Relaxed surfaces of Cr2O3 (R-3c)

Miller indices refer to the conventional cell with roughly a = 5.0 Å, c = 13.6 Å. A slab's termination, or an adsorbate's site, needn't be the most stable one. Unless it was free, the lattice is the bulk crystal's, which may come from another functional.

A (01-12) slab with H2O added as an adsorbate (8 Cr, 2 H and 13 O atoms), relaxed in r2SCAN+U with the first 6 atoms held:
23
Lattice="4.9664 0 0 0 5.374 0 0 0 20.1418" pbc="T T F"
O 1.705 0.844 5.931
O 0.782 3.531 5.932
Cr 0.107 1.761 6.374
Cr 2.38 4.449 6.375
O 4.001 0.185 6.939
O 3.452 2.872 6.941
Cr 2.499 1.316 7.675
Cr 4.957 4.002 7.664
O 0.766 2.176 8.132
O 1.712 4.865 8.13
O 3.252 1.29 9.527
O 4.184 3.965 9.507
Cr 4.96 2.147 9.959
Cr 2.476 4.847 9.965
O 0.955 0.592 10.671
O 1.509 3.286 10.663
Cr 4.866 4.404 11.24
Cr 2.533 1.694 11.343
O 3.257 5.282 11.72
O 4.223 2.604 11.762
H 0.51 2.147 12.705
O 1.428 1.916 13.089
H 1.718 2.674 13.607

A (01-12) slab with H2O added as an adsorbate (8 Cr, 2 H and 13 O atoms), relaxed in r2SCAN+U with the first 6 atoms held:
23
Lattice="4.9664 0 0 0 5.374 0 0 0 20.1418" pbc="T T F"
O 1.705 0.844 5.931
O 0.782 3.531 5.932
Cr 0.107 1.761 6.374
Cr 2.38 4.449 6.375
O 4.001 0.185 6.939
O 3.452 2.872 6.941
Cr 2.504 1.314 7.681
Cr 4.956 4.004 7.665
O 0.764 2.177 8.132
O 1.714 4.86 8.126
O 3.247 1.291 9.521
O 4.198 3.962 9.533
Cr 4.953 2.145 9.928
Cr 2.487 4.843 9.959
O 0.941 0.583 10.623
O 1.498 3.28 10.663
Cr 4.903 4.437 11.26
Cr 2.447 1.659 11.418
O 3.265 5.266 11.707
O 4.208 2.585 11.798
H 4.908 2.2 12.434
O 1.377 1.761 13.015
H 1.755 2.228 13.764

A (01-12) slab with NH3 added as an adsorbate (8 Cr, 3 H, 1 N and 12 O atoms), relaxed in r2SCAN+U with the first 6 atoms held:
24
Lattice="4.9664 0 0 0 5.374 0 0 0 20.1418" pbc="T T F"
O 1.705 0.844 5.931
O 0.782 3.531 5.932
Cr 0.107 1.761 6.374
Cr 2.38 4.449 6.375
O 4.001 0.185 6.939
O 3.452 2.872 6.941
Cr 2.501 1.313 7.67
Cr 4.952 4.005 7.678
O 0.775 2.187 8.136
O 1.729 4.851 8.121
O 3.27 1.299 9.521
O 4.227 3.958 9.545
Cr 0.015 2.194 9.934
Cr 2.522 4.791 9.944
O 0.983 0.595 10.533
O 1.532 3.265 10.733
Cr 2.493 1.611 11.275
Cr 0.025 4.532 11.434
O 3.251 5.277 11.689
O 4.205 2.536 11.831
H 4.709 1.94 12.426
N 0.668 0.027 13.099
H 1.572 5.046 13.404
H 0.035 5.294 13.887

A (01-12) slab with NH3 added as an adsorbate (8 Cr, 3 H, 1 N and 12 O atoms), relaxed in r2SCAN+U with the first 6 atoms held:
24
Lattice="4.9664 0 0 0 5.374 0 0 0 20.1418" pbc="T T F"
O 1.705 0.844 5.931
O 0.782 3.531 5.932
Cr 0.107 1.761 6.374
Cr 2.38 4.449 6.375
O 4.001 0.185 6.939
O 3.452 2.872 6.941
Cr 2.5 1.316 7.673
Cr 4.957 4.002 7.662
O 0.767 2.176 8.133
O 1.711 4.866 8.134
O 3.254 1.287 9.515
O 4.174 3.97 9.497
Cr 4.957 2.15 9.964
Cr 2.47 4.858 9.971
O 0.952 0.6 10.691
O 1.502 3.297 10.672
Cr 4.85 4.405 11.226
Cr 2.544 1.716 11.336
O 4.204 2.627 11.742
O 3.254 5.296 11.745
H 0.646 2.161 12.941
N 1.641 2.041 13.195
H 2.005 2.9 13.591
H 1.762 1.287 13.857

A (01-12) slab (8 Cr and 12 O atoms), relaxed in r2SCAN+U with the first 6 atoms held:
20
Lattice="4.9664 0 0 0 5.374 0 0 0 20.1418" pbc="T T F"
O 1.705 0.844 5.931
O 0.782 3.531 5.932
Cr 0.107 1.761 6.374
Cr 2.38 4.449 6.375
O 4.001 0.185 6.939
O 3.452 2.872 6.941
Cr 2.495 1.316 7.667
Cr 4.958 4.003 7.667
O 0.773 2.177 8.132
O 1.713 4.865 8.133
O 3.255 1.291 9.511
O 4.196 3.977 9.51
Cr 0.011 2.152 9.976
Cr 2.474 4.838 9.976
O 0.967 0.596 10.702
O 1.517 3.282 10.702
Cr 2.59 1.707 11.27
Cr 4.862 4.395 11.268
O 4.189 2.624 11.711
O 3.262 5.31 11.712
